Relaxed structures: Fm-3m TiN(100) on Pm-3m MgPd(100)

10 cells of TiN(100) on 9 of MgPd(100), with [021] along [010]; the film is strained by −0.4% and −0.4% in the plane and +0.4% along its normal. The learned potential PET-MAD placed the film on the substrate, for up to three pairs of terminations. DFT then relaxed up to 6 Å on each side of the interface, with the rest of the substrate held and the rest of the film rigid, and the same atoms of each slab alone.

The interface (36 Mg, 60 N, 36 Pd and 60 Ti atoms), relaxed in r2SCAN+rVV10:
192
Lattice="9.4266 0 0 0 9.4266 0 0 0 38.4" pbc="T T F"
Mg 3.14 0.003 7.329
Mg 6.282 0.003 7.329
Mg 9.425 0.003 7.329
Mg 3.14 3.145 7.329
Mg 6.282 3.145 7.329
Mg 9.425 3.145 7.329
Mg 3.14 6.287 7.329
Mg 6.282 6.287 7.329
Mg 9.425 6.287 7.329
Pd 1.572 1.573 8.793
Pd 4.714 1.573 8.793
Pd 7.857 1.573 8.793
Pd 1.572 4.715 8.793
Pd 4.714 4.715 8.793
Pd 7.857 4.715 8.793
Pd 1.572 7.857 8.793
Pd 4.714 7.857 8.793
Pd 7.857 7.857 8.793
Mg 0.002 0.001 10.405
Mg 3.144 0.001 10.405
Mg 6.286 0.001 10.405
Mg 0.002 3.143 10.405
Mg 3.144 3.143 10.405
Mg 6.286 3.143 10.405
Mg 0.002 6.285 10.405
Mg 3.144 6.285 10.405
Mg 6.286 6.285 10.405
Pd 1.572 1.571 11.96
Pd 4.715 1.571 11.96
Pd 7.857 1.571 11.96
Pd 1.572 4.714 11.96
Pd 4.715 4.714 11.96
Pd 7.857 4.714 11.96
Pd 1.572 7.856 11.96
Pd 4.715 7.856 11.96
Pd 7.857 7.856 11.96
Mg 0.005 0.005 13.559
Mg 3.145 0.003 13.558
Mg 6.279 0.004 13.561
Mg 0.004 3.138 13.555
Mg 3.145 3.142 13.555
Mg 6.28 3.141 13.555
Mg 0.004 6.283 13.555
Mg 3.141 6.283 13.554
Mg 6.283 6.283 13.559
Pd 7.863 1.576 15.122
Pd 1.576 4.699 15.145
Pd 4.701 4.713 15.149
Pd 7.852 4.701 15.117
Pd 1.577 7.852 15.123
Pd 4.702 7.861 15.126
Pd 7.853 7.859 15.092
Pd 1.591 1.577 15.154
Pd 4.707 1.585 15.158
Mg 0.054 0.005 16.731
Mg 3.158 0.02 16.742
Mg 6.261 0.041 16.747
Mg 0.038 3.114 16.729
Mg 6.279 3.177 16.717
Mg 9.417 6.227 16.711
Mg 3.1 6.267 16.719
Mg 6.242 6.273 16.732
Mg 3.154 3.159 16.76
Pd 7.85 7.85 18.024
Pd 7.915 1.569 18.125
Pd 4.661 7.877 18.141
Pd 7.832 4.679 18.157
Pd 1.528 7.773 18.159
Pd 1.732 1.527 18.297
Pd 4.808 1.75 18.295
Pd 1.512 4.606 18.296
Pd 4.592 4.816 18.295
N 8.876 0.412 20.543
N 2.27 1.348 20.451
Ti 0.319 2.317 20.544
N 5.116 2.274 20.451
Ti 3.226 3.222 20.496
N 7.941 3.242 20.498
N 1.344 4.197 20.453
N 4.193 5.121 20.452
Ti 2.321 6.13 20.539
N 7.014 6.069 20.543
N 0.408 7.024 20.522
N 3.24 7.952 20.498
Ti 4.162 0.33 20.554
Ti 6.964 1.298 20.563
Ti 6.12 4.16 20.55
Ti 8.914 5.194 20.557
Ti 5.192 6.979 20.562
Ti 7.951 7.966 20.569
Ti 1.296 8.929 20.563
N 6.063 8.885 20.557
N 3.23 3.237 22.541
N 4.168 0.407 22.575
Ti 2.285 1.366 22.62
N 6.992 1.35 22.59
N 0.401 2.304 22.569
Ti 5.102 2.293 22.624
Ti 7.944 3.243 22.642
Ti 1.359 4.183 22.615
N 6.06 4.175 22.572
Ti 4.175 5.109 22.619
N 8.899 5.129 22.582
N 2.297 6.066 22.566
N 5.123 6.997 22.589
Ti 3.233 7.947 22.643
N 7.948 7.953 22.613
N 1.344 8.905 22.586
Ti 8.883 0.429 22.658
Ti 7.012 6.05 22.658
Ti 0.425 7.015 22.653
Ti 6.046 8.887 22.662
Ti 4.172 0.401 24.692
N 2.287 1.356 24.735
Ti 7 1.351 24.701
Ti 0.395 2.298 24.691
N 5.115 2.293 24.737
Ti 3.232 3.236 24.688
N 1.35 4.184 24.733
Ti 6.068 4.178 24.69
N 4.177 5.12 24.735
Ti 8.889 5.127 24.697
Ti 2.293 6.074 24.689
Ti 5.122 7.007 24.701
Ti 7.947 7.952 24.711
Ti 1.346 8.897 24.697
N 8.887 0.41 24.762
N 7.946 3.239 24.752
N 7.004 6.067 24.762
N 0.404 7.01 24.758
N 3.233 7.951 24.752
N 6.062 8.893 24.765
N 4.177 0.411 26.825
N 7.005 1.353 26.825
N 0.406 2.296 26.825
N 3.234 3.239 26.825
N 6.062 4.181 26.825
N 8.89 5.124 26.825
N 2.292 6.067 26.825
N 5.12 7.009 26.825
N 7.947 7.952 26.825
N 1.349 8.895 26.825
Ti 8.888 0.411 26.855
Ti 2.289 1.354 26.855
Ti 5.117 2.297 26.855
Ti 7.945 3.239 26.855
Ti 1.347 4.182 26.855
Ti 4.175 5.125 26.855
Ti 7.003 6.067 26.855
Ti 0.404 7.01 26.855
Ti 3.232 7.953 26.855
Ti 6.06 8.895 26.855
Ti 4.175 0.41 28.938
Ti 7.003 1.352 28.938
Ti 0.404 2.295 28.938
Ti 3.232 3.238 28.938
Ti 6.06 4.18 28.938
Ti 8.888 5.123 28.938
Ti 2.289 6.066 28.938
Ti 5.117 7.008 28.938
Ti 7.945 7.951 28.938
Ti 1.347 8.894 28.938
N 8.89 0.41 28.958
N 2.291 1.353 28.958
N 5.119 2.295 28.958
N 7.947 3.238 28.958
N 1.348 4.181 28.958
N 4.176 5.123 28.958
N 7.004 6.066 28.958
N 0.406 7.009 28.958
N 3.234 7.951 28.958
N 6.062 8.894 28.958
Ti 8.89 0.409 30.942
Ti 2.292 1.352 30.942
Ti 5.12 2.294 30.942
Ti 7.948 3.237 30.942
Ti 1.349 4.18 30.942
Ti 4.177 5.122 30.942
Ti 7.005 6.065 30.942
Ti 0.406 7.008 30.942
Ti 3.234 7.95 30.942
Ti 6.062 8.893 30.942
N 4.178 0.412 31.129
N 7.006 1.354 31.129
N 0.408 2.297 31.129
N 3.236 3.24 31.129
N 6.064 4.182 31.129
N 8.892 5.125 31.129
N 2.293 6.068 31.129
N 5.121 7.01 31.129
N 7.949 7.953 31.129
N 1.35 8.896 31.129

The strained slab of Fm-3m TiN(100) alone (60 N and 60 Ti atoms), relaxed in r2SCAN+rVV10:
120
Lattice="9.4266 0 0 0 9.4266 0 0 0 24" pbc="T T F"
N 8.888 0.412 6.668
N 2.289 1.354 6.668
N 5.117 2.297 6.668
N 7.945 3.24 6.668
N 1.347 4.182 6.669
N 4.175 5.125 6.668
N 7.003 6.068 6.668
N 0.404 7.01 6.668
N 3.232 7.953 6.668
N 6.06 8.896 6.668
Ti 4.175 0.412 6.846
Ti 7.003 1.354 6.846
Ti 0.404 2.297 6.846
Ti 3.232 3.24 6.846
Ti 6.06 4.182 6.846
Ti 8.888 5.125 6.846
Ti 2.289 6.068 6.846
Ti 5.117 7.01 6.846
Ti 7.945 7.953 6.846
Ti 1.347 8.896 6.846
N 4.175 0.412 8.825
N 7.003 1.355 8.825
N 0.404 2.297 8.826
N 3.232 3.24 8.826
N 6.06 4.183 8.825
N 8.888 5.125 8.826
N 2.29 6.068 8.826
N 5.117 7.011 8.825
N 7.946 7.953 8.825
N 1.347 8.896 8.825
Ti 8.888 0.412 8.868
Ti 2.289 1.354 8.868
Ti 5.117 2.297 8.868
Ti 7.946 3.24 8.867
Ti 1.347 4.183 8.868
Ti 4.175 5.125 8.868
Ti 7.003 6.068 8.868
Ti 0.404 7.01 8.868
Ti 3.232 7.953 8.868
Ti 6.06 8.896 8.868
Ti 4.175 0.412 10.914
Ti 7.003 1.355 10.914
Ti 0.405 2.297 10.914
Ti 3.232 3.24 10.914
Ti 6.061 4.183 10.914
Ti 8.888 5.126 10.914
Ti 2.29 6.068 10.914
Ti 5.117 7.011 10.914
Ti 7.946 7.954 10.914
Ti 1.347 8.896 10.914
N 8.889 0.412 10.977
N 2.29 1.355 10.977
N 5.118 2.297 10.977
N 7.946 3.24 10.977
N 1.347 4.183 10.977
N 4.175 5.125 10.977
N 7.003 6.068 10.977
N 0.404 7.011 10.977
N 3.232 7.953 10.978
N 6.06 8.896 10.978
N 4.176 0.412 13.046
N 7.004 1.355 13.046
N 0.406 2.297 13.046
N 3.234 3.24 13.046
N 6.062 4.183 13.046
N 8.89 5.125 13.046
N 2.291 6.068 13.046
N 5.119 7.011 13.046
N 7.947 7.953 13.046
N 1.348 8.896 13.046
Ti 8.887 0.413 13.077
Ti 2.289 1.355 13.077
Ti 5.117 2.298 13.077
Ti 7.945 3.241 13.077
Ti 1.346 4.183 13.077
Ti 4.174 5.126 13.077
Ti 7.002 6.069 13.077
Ti 0.403 7.011 13.077
Ti 3.232 7.954 13.077
Ti 6.059 8.896 13.077
Ti 4.174 0.411 15.159
N 8.889 0.411 15.179
N 2.291 1.354 15.179
Ti 7.002 1.354 15.159
Ti 0.403 2.296 15.159
N 5.119 2.297 15.179
Ti 3.232 3.239 15.159
N 7.947 3.239 15.179
N 1.348 4.182 15.179
Ti 6.059 4.182 15.159
N 4.176 5.125 15.179
Ti 8.887 5.124 15.159
Ti 2.289 6.067 15.159
N 7.004 6.067 15.179
N 0.405 7.01 15.179
Ti 5.117 7.01 15.159
N 3.233 7.953 15.179
Ti 7.945 7.952 15.159
Ti 1.346 8.895 15.159
N 6.061 8.895 15.179
Ti 8.89 0.41 17.164
Ti 2.291 1.353 17.164
Ti 5.119 2.296 17.164
Ti 7.947 3.238 17.164
Ti 1.349 4.181 17.164
Ti 4.177 5.124 17.164
Ti 7.005 6.066 17.164
Ti 0.406 7.009 17.164
Ti 3.234 7.952 17.164
Ti 6.062 8.895 17.164
N 4.178 0.413 17.351
N 7.006 1.356 17.351
N 0.407 2.298 17.351
N 3.235 3.241 17.351
N 6.063 4.184 17.351
N 8.891 5.126 17.351
N 2.293 6.069 17.351
N 5.121 7.012 17.351
N 7.949 7.954 17.351
N 1.35 8.897 17.351

The interface (36 Mg, 60 N, 36 Pd and 60 Ti atoms), relaxed in r2SCAN+rVV10:
192
Lattice="9.4266 0 0 0 9.4266 0 0 0 38.4" pbc="T T F"
Pd 1.57 1.57 7.323
Pd 4.712 1.57 7.323
Pd 7.854 1.57 7.323
Pd 1.57 4.713 7.323
Pd 4.712 4.713 7.323
Pd 7.854 4.713 7.323
Pd 1.57 7.855 7.323
Pd 4.712 7.855 7.323
Pd 7.854 7.855 7.323
Mg 3.141 -0.001 8.717
Mg 6.283 -0.001 8.717
Mg 9.426 -0.001 8.717
Mg 3.141 3.142 8.717
Mg 6.283 3.142 8.717
Mg 9.426 3.142 8.717
Mg 3.141 6.284 8.717
Mg 6.283 6.284 8.717
Mg 9.426 6.284 8.717
Pd 1.572 1.572 10.323
Pd 4.714 1.572 10.323
Pd 7.856 1.572 10.323
Pd 1.572 4.714 10.323
Pd 4.714 4.714 10.323
Pd 7.856 4.714 10.323
Pd 1.572 7.856 10.323
Pd 4.714 7.856 10.323
Pd 7.856 7.856 10.323
Mg 3.141 0 11.855
Mg 6.283 0 11.855
Mg 9.425 0 11.855
Mg 3.141 3.142 11.855
Mg 6.283 3.142 11.855
Mg 9.425 3.142 11.855
Mg 3.141 6.285 11.855
Mg 6.283 6.285 11.855
Mg 9.425 6.285 11.855
Pd 1.566 1.58 13.447
Pd 7.846 1.569 13.447
Pd 7.857 7.849 13.447
Pd 1.577 7.859 13.447
Pd 4.707 1.582 13.452
Pd 1.58 4.718 13.452
Pd 4.711 4.714 13.466
Pd 7.843 4.71 13.451
Pd 4.715 7.846 13.451
Mg 3.092 0.025 15.003
Mg 9.4 3.096 15.003
Mg 0.021 6.334 15.003
Mg 6.33 9.403 15.003
Mg 9.424 0.002 15.069
Mg 6.256 3.131 15.088
Mg 3.127 3.169 15.089
Mg 3.166 6.299 15.088
Mg 6.295 6.26 15.088
Pd 4.64 1.48 16.502
Pd 7.944 4.644 16.501
Pd 1.476 4.787 16.501
Pd 4.783 7.948 16.503
Pd 7.738 1.433 16.701
Pd 1.427 1.688 16.701
Pd 4.71 4.715 16.743
Pd 7.993 7.744 16.701
Pd 1.681 7.998 16.701
Mg 9.422 0.003 18.265
Mg 3.071 0.42 18.263
Mg 5.889 2.685 18.262
Mg 9.005 3.079 18.263
Mg 2.677 3.537 18.263
Mg 6.74 5.897 18.262
Mg 0.413 6.353 18.262
Mg 3.529 6.747 18.262
Mg 6.347 9.013 18.263
N 9.421 0.004 20.439
N 2.854 0.903 20.439
N 5.685 1.938 20.45
N 8.523 2.864 20.439
N 1.929 3.74 20.45
N 7.487 5.695 20.45
N 0.893 6.571 20.439
N 3.731 7.497 20.449
N 6.562 8.532 20.439
Ti 7.554 1.02 20.645
Ti 1.01 1.871 20.645
N 4.708 4.718 20.592
Ti 8.406 7.564 20.645
Ti 1.862 8.415 20.645
Ti 4.708 0.004 20.696
Ti 3.838 2.821 20.73
Ti 6.604 3.848 20.729
Ti 9.421 4.717 20.698
Ti 2.811 5.587 20.729
Ti 5.577 6.614 20.729
N 7.548 0.956 22.649
N 0.946 1.878 22.649
N 8.47 7.558 22.649
N 1.868 8.48 22.649
N 4.708 0.004 22.671
Ti 9.421 0.004 22.661
Ti 2.82 0.925 22.684
Ti 5.673 1.893 22.699
N 3.773 2.82 22.695
Ti 8.5 2.829 22.684
Ti 1.883 3.752 22.7
N 6.605 3.783 22.695
Ti 4.708 4.718 22.741
N 9.421 4.718 22.672
N 2.811 5.652 22.695
Ti 7.533 5.683 22.7
Ti 0.916 6.606 22.684
N 5.643 6.615 22.695
Ti 3.743 7.543 22.7
Ti 6.596 8.51 22.684
Ti 4.707 0.005 24.747
Ti 7.54 0.954 24.743
Ti 0.943 1.886 24.743
Ti 9.421 4.718 24.747
Ti 8.472 7.55 24.743
Ti 1.875 8.482 24.743
N 9.421 0.005 24.794
N 2.823 0.942 24.803
N 5.656 1.89 24.81
Ti 3.77 2.828 24.76
N 8.484 2.833 24.803
N 1.879 3.77 24.81
Ti 6.597 3.78 24.76
N 4.708 4.718 24.83
Ti 2.818 5.655 24.76
N 7.536 5.666 24.81
N 0.931 6.603 24.803
Ti 5.645 6.607 24.76
N 3.76 7.546 24.81
N 6.593 8.495 24.803
N 4.71 0.004 26.878
Ti 9.421 0.004 26.909
Ti 2.822 0.947 26.909
N 7.537 0.947 26.878
N 0.939 1.889 26.878
Ti 5.65 1.89 26.909
N 3.767 2.832 26.878
Ti 8.478 2.832 26.909
Ti 1.879 3.775 26.909
N 6.595 3.775 26.878
Ti 4.707 4.718 26.909
N 9.423 4.717 26.878
N 2.824 5.66 26.878
Ti 7.535 5.66 26.909
Ti 0.937 6.603 26.909
N 5.652 6.603 26.878
Ti 3.765 7.546 26.909
N 8.48 7.545 26.878
N 1.882 8.488 26.878
Ti 6.593 8.489 26.909
Ti 4.707 0.003 28.991
N 9.422 0.003 29.011
N 2.824 0.946 29.011
Ti 7.535 0.945 28.991
Ti 0.937 1.888 28.991
N 5.652 1.889 29.011
Ti 3.765 2.831 28.991
N 8.48 2.831 29.011
N 1.881 3.774 29.011
Ti 6.593 3.773 28.991
N 4.709 4.717 29.011
Ti 9.421 4.716 28.991
Ti 2.822 5.659 28.991
N 7.537 5.659 29.011
N 0.939 6.602 29.011
Ti 5.65 6.601 28.991
N 3.766 7.545 29.011
Ti 8.478 7.544 28.991
Ti 1.879 8.487 28.991
N 6.594 8.487 29.011
Ti 9.423 0.002 30.996
Ti 2.825 0.945 30.996
Ti 5.652 1.888 30.996
Ti 8.48 2.83 30.996
Ti 1.882 3.773 30.996
Ti 4.71 4.716 30.996
Ti 7.538 5.658 30.996
Ti 0.939 6.601 30.996
Ti 3.767 7.544 30.996
Ti 6.595 8.486 30.996
N 4.711 0.005 31.183
N 7.539 0.948 31.183
N 0.94 1.89 31.183
N 3.768 2.833 31.183
N 6.596 3.776 31.183
N 9.425 4.718 31.183
N 2.826 5.661 31.183
N 5.654 6.603 31.183
N 8.482 7.546 31.183
N 1.883 8.489 31.183
